Relaxed surfaces of Cu3Ge (P63/mmc)

Miller indices refer to the conventional cell with roughly a = 5.2 Å, c = 4.2 Å. A slab's termination, or an adsorbate's site, needn't be the most stable one. Unless it was free, the lattice is the bulk crystal's, which may come from another functional.

A (10-10) slab (12 Cu and 4 Ge atoms), relaxed in RPBE:
16
Lattice="4.2848 0 0 0 5.3607 0 0 0 21.8775" pbc="T T F"
Ge 3.214 0 7.035
Cu 3.214 2.68 7.273
Cu 1.071 1.327 7.758
Cu 1.071 4.034 7.758
Cu 3.214 1.311 9.42
Cu 3.214 4.049 9.42
Cu 1.071 2.68 10.024
Ge 1.071 0 10.143
Ge 3.214 2.68 11.734
Cu 3.214 0 11.853
Cu 1.071 1.369 12.458
Cu 1.071 3.992 12.458
Cu 3.214 1.353 14.119
Cu 3.214 4.007 14.119
Cu 1.071 0 14.604
Ge 1.071 2.68 14.842

A (10-10) slab with H added as an adsorbate (24 Cu, 8 Ge and 1 H atoms), relaxed in RPBE with the first 16 atoms held:
33
Lattice="4.2848 5.3607 0 -4.2848 5.3607 0 0 0 21.8775" pbc="T T F"
Ge -1.071 5.361 5.785
Ge 3.214 5.361 5.785
Cu -1.071 2.68 6.023
Cu -1.071 8.041 6.023
Cu -3.214 4.034 6.508
Cu 1.071 4.034 6.508
Cu -3.214 6.688 6.508
Cu 1.071 6.688 6.508
Cu -1.071 4.049 8.17
Cu 3.214 4.049 8.17
Cu -1.071 6.672 8.17
Cu 3.214 6.672 8.17
Cu 1.071 2.68 8.774
Cu 1.071 8.041 8.774
Ge -3.214 5.361 8.893
Ge 1.071 5.361 8.893
Ge -1.061 2.679 10.54
Ge -1.061 8.042 10.54
Cu 3.219 5.361 10.576
Cu -1.063 5.361 10.661
Cu 1.07 1.354 11.182
Cu 1.086 3.998 11.175
Cu 1.086 6.723 11.175
Cu 1.07 9.367 11.182
Cu -1.139 4.001 12.937
Cu 3.182 4.006 12.919
Cu -1.139 6.72 12.937
Cu 3.182 6.715 12.919
Cu 0.996 5.361 13.324
Cu -3.272 5.361 13.388
Ge 1.034 2.72 13.522
Ge 1.034 8.002 13.522
H 3.6 5.361 13.914

A (10-10) slab with H added as an adsorbate (24 Cu, 8 Ge and 1 H atoms), relaxed in RPBE with the first 16 atoms held:
33
Lattice="4.2848 5.3607 0 -4.2848 5.3607 0 0 0 21.8775" pbc="T T F"
Ge -1.071 5.361 5.785
Ge 3.214 5.361 5.785
Cu -1.071 2.68 6.023
Cu -1.071 8.041 6.023
Cu -3.214 4.034 6.508
Cu 1.071 4.034 6.508
Cu -3.214 6.688 6.508
Cu 1.071 6.688 6.508
Cu -1.071 4.049 8.17
Cu 3.214 4.049 8.17
Cu -1.071 6.672 8.17
Cu 3.214 6.672 8.17
Cu 1.071 2.68 8.774
Cu 1.071 8.041 8.774
Ge -3.214 5.361 8.893
Ge 1.071 5.361 8.893
Ge -1.071 2.679 10.539
Ge -1.071 8.042 10.539
Cu -1.071 5.361 10.563
Cu 3.214 5.361 10.652
Cu 1.076 1.355 11.187
Cu 1.067 4.006 11.187
Cu 1.067 6.715 11.187
Cu 1.076 9.367 11.187
Cu -1.071 3.98 12.881
Cu 3.214 4.023 12.947
Cu -1.071 6.742 12.881
Cu 3.214 6.698 12.947
Cu -3.179 5.361 13.378
Cu 1.037 5.361 13.378
Ge 1.071 2.68 13.529
Ge 1.071 8.041 13.529
H -1.071 5.361 13.879

A (10-10) slab with H added as an adsorbate (24 Cu, 8 Ge and 1 H atoms), relaxed in RPBE with the first 16 atoms held:
33
Lattice="4.2848 5.3607 0 -4.2848 5.3607 0 0 0 21.8775" pbc="T T F"
Ge -1.071 5.361 5.785
Ge 3.214 5.361 5.785
Cu -1.071 2.68 6.023
Cu -1.071 8.041 6.023
Cu -3.214 4.034 6.508
Cu 1.071 4.034 6.508
Cu -3.214 6.688 6.508
Cu 1.071 6.688 6.508
Cu -1.071 4.049 8.17
Cu 3.214 4.049 8.17
Cu -1.071 6.672 8.17
Cu 3.214 6.672 8.17
Cu 1.071 2.68 8.774
Cu 1.071 8.041 8.774
Ge -3.214 5.361 8.893
Ge 1.071 5.361 8.893
Ge -1.066 2.68 10.46
Ge -1.077 8.041 10.46
Cu -1.071 5.361 10.637
Cu 3.214 5.361 10.637
Cu 1.071 1.365 11.212
Cu 1.071 3.995 11.212
Cu 1.071 6.741 11.191
Cu 1.071 9.341 11.191
Cu -1.047 1.372 12.887
Cu -1.047 3.989 12.887
Cu -1.095 6.732 12.887
Cu -1.095 9.35 12.887
Cu -3.214 5.345 13.322
Cu 1.071 5.377 13.322
Ge 1.071 8.041 13.545
Ge 1.071 2.68 13.738
H 1.071 2.68 15.309
